Relaxed structures from a DFT study of Co substituting for Al at the (101)[010] symmetric tilt grain boundary in θ-CuAl2

They can include metastable forms and reference structures, such as a clean host or a free molecule. Learned potentials proposed many of the starting structures, and made any amorphous part.

A bicrystal and its third vector (Al111CoCu56, net moment 0.4 μB), relaxed in r2SCAN:
168
Lattice="9.0021 -3.8423 0 6.0014 7.6847 0 -0.0001 0.0001 26.4863" pbc="T T T"
Cu 6.037 -1.511 0.002
Al 4.076 0.078 0.002
Al 10.076 0.078 0.002
Al 7.001 0.949 0.002
Al 0.996 0.952 0.003
Cu 3.036 2.329 0.003
Cu 9.037 2.333 0.002
Al 7.073 3.92 0.003
Al 13.074 3.919 0.002
Al 3.998 4.788 0.003
Al 9.993 4.801 0.002
Cu 6.033 6.173 0.002
Al 8.063 -1.409 1.564
Al 5.059 2.43 1.563
Al 11.06 2.43 1.565
Al 8.057 6.271 1.564
Cu 8.962 -3.808 1.953
Cu 5.965 0.035 1.954
Cu 11.961 0.034 1.956
Cu 8.965 3.877 1.955
Al 2.088 1.569 2.366
Al 8.092 1.571 2.366
Al 5.091 5.412 2.364
Al 11.094 5.413 2.363
Al 3.964 0.069 3.493
Al 9.962 0.069 3.498
Al 6.965 3.911 3.494
Al 12.965 3.91 3.495
Cu 8.993 -2.263 3.805
Cu 5.997 1.577 3.804
Cu 11.995 1.576 3.807
Cu 8.997 5.419 3.806
Al 6.963 -0.767 4.17
Al 3.96 3.071 4.169
Al 9.956 3.071 4.17
Al 6.954 6.914 4.166
Al 2.032 1.579 5.353
Al 8.043 1.578 5.367
Al 5.035 5.422 5.351
Al 11.04 5.426 5.358
Cu 2.997 -0.765 5.685
Cu 9.005 -0.76 5.698
Cu 6.009 3.079 5.688
Cu 11.996 3.08 5.688
Al 8.038 -3.098 6.03
Al 5.044 0.737 6.023
Al 11.035 0.745 6.038
Al 8.046 4.58 6.034
Al 6.973 -0.752 7.231
Al 3.965 3.095 7.204
Al 9.964 3.086 7.235
Al 6.964 6.94 7.209
Cu 9.005 0.739 7.594
Cu 3.012 0.753 7.551
Cu 6.006 4.594 7.558
Cu 12.005 4.592 7.562
Al 3.971 -1.596 7.891
Al 9.98 -1.594 7.908
Al 6.975 2.248 7.899
Al 12.969 2.25 7.882
Al 8.063 -3.086 9.068
Al 5.056 0.751 9.062
Al 11.062 0.76 9.117
Al 8.044 4.591 9.09
Cu 6.031 -1.595 9.442
Cu 3.01 2.273 9.423
Cu 6.013 6.099 9.428
Cu 9.014 2.232 9.469
Al 2.021 -0.058 9.735
Al 5.039 3.764 9.744
Al 8.155 -0.176 9.847
Al 11.03 3.767 9.764
Al 3.899 -1.57 10.88
Al 6.913 2.224 10.876
Al 12.914 2.264 10.882
Al 10.143 -1.606 11.223
Cu 6.049 -0.071 11.284
Cu 3.075 3.821 11.315
Cu 9.022 3.795 11.302
Cu 6.024 7.625 11.275
Al 3.951 1.329 11.576
Al 6.975 -2.464 11.666
Al 9.928 1.353 11.735
Al 6.932 5.25 11.679
Cu 8.961 -2.387 13.246
Al 5.1 -1.071 13.246
Al 7.953 -0.127 13.245
Al 1.956 -0.017 13.246
Cu 5.954 1.446 13.246
Cu 11.948 1.481 13.246
Co 2.639 2.316 13.246
Al 14.032 2.835 13.246
Al 7.925 2.931 13.246
Al 4.849 3.697 13.245
Al 10.903 3.724 13.245
Cu 8.964 5.374 13.246
Al 6.974 -2.464 14.826
Al 9.928 1.353 14.756
Al 6.932 5.251 14.813
Al 3.951 1.329 14.916
Cu 6.049 -0.071 15.207
Cu 3.075 3.821 15.177
Cu 9.022 3.795 15.189
Cu 6.024 7.625 15.216
Al 10.143 -1.606 15.268
Al 3.899 -1.57 15.611
Al 6.913 2.224 15.615
Al 12.914 2.264 15.609
Al 8.155 -0.176 16.644
Al 5.039 3.764 16.748
Al 11.029 3.767 16.727
Al 2.021 -0.058 16.757
Cu 6.031 -1.595 17.049
Cu 9.014 2.232 17.022
Cu 3.01 2.273 17.069
Cu 6.012 6.1 17.063
Al 8.063 -3.086 17.423
Al 5.056 0.751 17.429
Al 11.062 0.76 17.374
Al 8.043 4.591 17.402
Al 3.971 -1.595 18.6
Al 9.98 -1.593 18.584
Al 6.975 2.248 18.592
Al 12.969 2.25 18.609
Cu 9.005 0.739 18.897
Cu 3.011 0.753 18.94
Cu 6.006 4.594 18.933
Cu 12.005 4.592 18.929
Al 6.973 -0.752 19.26
Al 3.965 3.095 19.287
Al 9.963 3.086 19.256
Al 6.964 6.94 19.282
Al 8.038 -3.097 20.461
Al 5.044 0.737 20.468
Al 11.035 0.745 20.453
Al 8.046 4.58 20.457
Cu 2.997 -0.765 20.806
Cu 9.005 -0.76 20.794
Cu 6.009 3.079 20.803
Cu 11.996 3.081 20.803
Al 2.032 1.579 21.138
Al 8.043 1.578 21.124
Al 5.035 5.423 21.14
Al 11.04 5.426 21.133
Al 6.963 -0.766 22.322
Al 3.96 3.071 22.322
Al 9.956 3.071 22.321
Al 6.954 6.914 22.325
Cu 8.993 -2.263 22.686
Cu 5.997 1.577 22.687
Cu 11.995 1.576 22.685
Cu 8.997 5.419 22.686
Al 3.963 0.069 22.998
Al 9.962 0.069 22.993
Al 6.965 3.911 22.997
Al 12.965 3.91 22.996
Al 2.088 1.57 24.125
Al 8.092 1.571 24.125
Al 5.091 5.412 24.127
Al 11.094 5.413 24.128
Cu 8.962 -3.808 24.538
Cu 5.965 0.036 24.537
Cu 11.961 0.034 24.535
Cu 8.965 3.877 24.536
Al 8.063 -1.409 24.927
Al 5.059 2.43 24.928
Al 11.06 2.43 24.926
Al 8.057 6.271 24.928

A bicrystal and its third vector (Al27CoCu14, net moment 1 μB), relaxed in r2SCAN:
42
Lattice="3.0007 3.8423 0 -3.0007 3.8423 -0.0001 0.0003 -0.0003 26.513" pbc="T T T"
Al 1.099 3.933 0.002
Al -1.981 4.801 0.002
Cu 0.057 6.186 0.002
Al -0.92 2.443 1.574
Cu -0.018 0.049 1.963
Al -0.887 5.424 2.373
Al 0.98 3.922 3.514
Cu 0.015 1.59 3.825
Al -2.031 3.08 4.181
Al -0.943 5.439 5.385
Cu 0.009 3.09 5.715
Al 2.045 4.597 6.059
Al -2.033 3.099 7.253
Cu 0.008 4.591 7.602
Al 0.976 2.256 7.945
Al 2.064 4.605 9.141
Cu 0.02 6.1 9.468
Al -0.907 3.708 9.825
Al 1.053 2.233 11.181
Cu 0.025 7.64 11.321
Al 0.899 5.13 11.681
Cu -0.121 1.466 13.259
Al -1.163 3.782 13.258
Co -0.513 6.212 13.259
Al 0.899 5.129 14.836
Cu 0.026 7.639 15.196
Al 1.054 2.233 15.337
Al -0.907 3.708 16.692
Cu 0.02 6.1 17.049
Al 2.065 4.605 17.376
Al 0.977 2.256 18.572
Cu 0.009 4.591 18.915
Al -2.032 3.098 19.264
Al 2.046 4.597 20.459
Cu 0.01 3.09 20.802
Al -0.942 5.439 21.132
Al -2.03 3.079 22.337
Cu 0.016 1.589 22.692
Al 0.981 3.922 23.004
Al -0.887 5.423 24.144
Cu -0.017 0.049 24.554
Al -0.919 2.443 24.944
